Relaxed crystal structures

Li2GeTeO6 (R3), relaxed in r2SCAN+rVV10:
{"group": "R3", "cell": {"a": 4.998, "c": 14.165}, "sites": [["Li", "3a", 0, 0, 0.37], ["Li", "3a", 0, 0, 0.6379], ["Ge", "3a", 0, 0, 0.165], ["Te", "3a", 0, 0, 0.8464], ["O", "9b", 0.3178, 0.0259, 0.2486], ["O", "9b", 0.6736, 0.9683, 0.7645]]}

Li2GeTeO6 (R3), relaxed in r2SCAN+rVV10:
{"group": "R3", "cell": {"a": 4.967, "c": 13.034}, "sites": [["Li", "3a", 0, 0, 0.29], ["Li", "3a", 0, 0, 0.7931], ["Ge", "3a", 0, 0, 0.0069], ["Te", "3a", 0, 0, 0.5048], ["O", "9b", 0.0437, 0.3425, 0.0796], ["O", "9b", 0.6514, 0.9523, 0.5809]]}

Li2CaGeO4 (I-42m), relaxed in r2SCAN+rVV10:
{"group": "I-42m", "cell": {"a": 5.118, "c": 6.512}, "sites": [["Li", "4d", 0, 0.5, 0.25], ["Ca", "2b", 0, 0, 0.5], ["Ge", "2a", 0, 0, 0], ["O", "8i", 0.202, 0.202, 0.1509]]}

Li4GeO4 (C2), relaxed in r2SCAN+rVV10:
{"group": "C2", "cell": {"a": 8.821, "b": 4.659, "c": 4.746, "beta": 118.04}, "sites": [["Li", "4c", 0.1228, 0, 0.7381], ["Li", "4c", 0.2429, 0.4429, 0.7024], ["Ge", "2a", 0, 0.4289, 0], ["O", "4c", 0.102, 0.2016, 0.3379], ["O", "4c", 0.1517, 0.645, 0.9578]]}

Li2BeGeO4 (I-4), relaxed in r2SCAN+rVV10:
{"group": "I-4", "cell": {"a": 4.355, "c": 7.776}, "sites": [["Ge", "2a", 0, 0, 0], ["Li", "2b", 0, 0, 0.5], ["Be", "2c", 0, 0.5, 0.25], ["Li", "2d", 0, 0.5, 0.75], ["O", "8g", 0.2019, 0.2611, 0.1304]]}

Li2BeGeO4 (I-4), relaxed in r2SCAN:
{"group": "I-4", "cell": {"a": 4.371, "c": 7.791}, "sites": [["Ge", "2a", 0, 0, 0], ["Li", "2b", 0, 0, 0.5], ["Be", "2c", 0, 0.5, 0.25], ["Li", "2d", 0, 0.5, 0.75], ["O", "8g", 0.2004, 0.2608, 0.1303]]}

Li2MgGeO4 (P2/m), relaxed in r2SCAN+rVV10:
{"group": "P2/m", "cell": {"a": 5.022, "b": 2.896, "c": 5.028, "beta": 109.02}, "sites": [["Ge", "1a", 0, 0, 0], ["Mg", "1e", 0.5, 0.5, 0], ["Li", "1f", 0, 0.5, 0.5], ["Li", "1g", 0.5, 0, 0.5], ["O", "2m", 0.2335, 0, 0.7807], ["O", "2n", 0.7721, 0.5, 0.7723]]}

Li3AlGeO5 (Cm), relaxed in r2SCAN+rVV10:
{"group": "Cm", "cell": {"a": 9.661, "b": 2.811, "c": 6.974, "beta": 122.18}, "sites": [["Ge", "2a", 0, 0, 0], ["Al", "2a", 0.6146, 0, 0.4352], ["Li", "2a", 0.2034, 0, 0.8132], ["Li", "2a", 0.808, 0, 0.2267], ["Li", "2a", 0.4135, 0, 0.6003], ["O", "2a", 0.0213, 0, 0.5019], ["O", "2a", 0.5962, 0, 0.9298], ["O", "2a", 0.1868, 0, 0.3109], ["O", "2a", 0.8116, 0, 0.7179], ["O", "2a", 0.4222, 0, 0.1095]]}

Li2BeGeO4 (Pc), relaxed in r2SCAN+rVV10:
{"group": "Pn", "cell": {"a": 6.147, "b": 5.042, "c": 4.769, "beta": 89.82}, "sites": [["Ge", "2a", 0, 0.8244, 0], ["Be", "2a", 0.2485, 0.3235, 0.0008], ["Li", "2a", 0.4969, 0.8191, -0.0069], ["Li", "2a", 0.7487, 0.3398, -0.0088], ["O", "2a", 0.9706, 0.8075, 0.3674], ["O", "2a", 0.2666, 0.307, 0.3432], ["O", "2a", 0.528, 0.8412, 0.4017], ["O", "2a", 0.7287, 0.3639, 0.4013]]}

Li2BeGeO4 (P21/c), relaxed in r2SCAN+rVV10:
{"group": "P2_1/n", "cell": {"a": 6.193, "b": 10.045, "c": 4.847, "beta": 89.02}, "sites": [["Ge", "4e", 0.2246, 0.4107, 0.315], ["Be", "4e", 0.4835, 0.1668, 0.3218], ["Li", "4e", -0.0244, 0.1649, 0.3087], ["Li", "4e", 0.7359, 0.4138, 0.2052], ["O", "4e", 0.0068, 0.3341, 0.1576], ["O", "4e", 0.4602, 0.3233, 0.2167], ["O", "4e", 0.2555, 0.0793, 0.2744], ["O", "4e", 0.1977, 0.4027, 0.6779]]}

Li2BeGeO4 (C2221), relaxed in r2SCAN+rVV10:
{"group": "C222_1", "cell": {"a": 7.091, "b": 6.943, "c": 6.181}, "sites": [["Ge", "4a", 0.1785, 0, 0], ["Li", "4a", 0.8033, 0, 0], ["Be", "4b", 0, 0.6789, 0.25], ["Li", "4b", 0, 0.3226, 0.25], ["O", "8c", 0.3177, 0.969, 0.77], ["O", "8c", 0.0192, 0.8064, 0.0291]]}
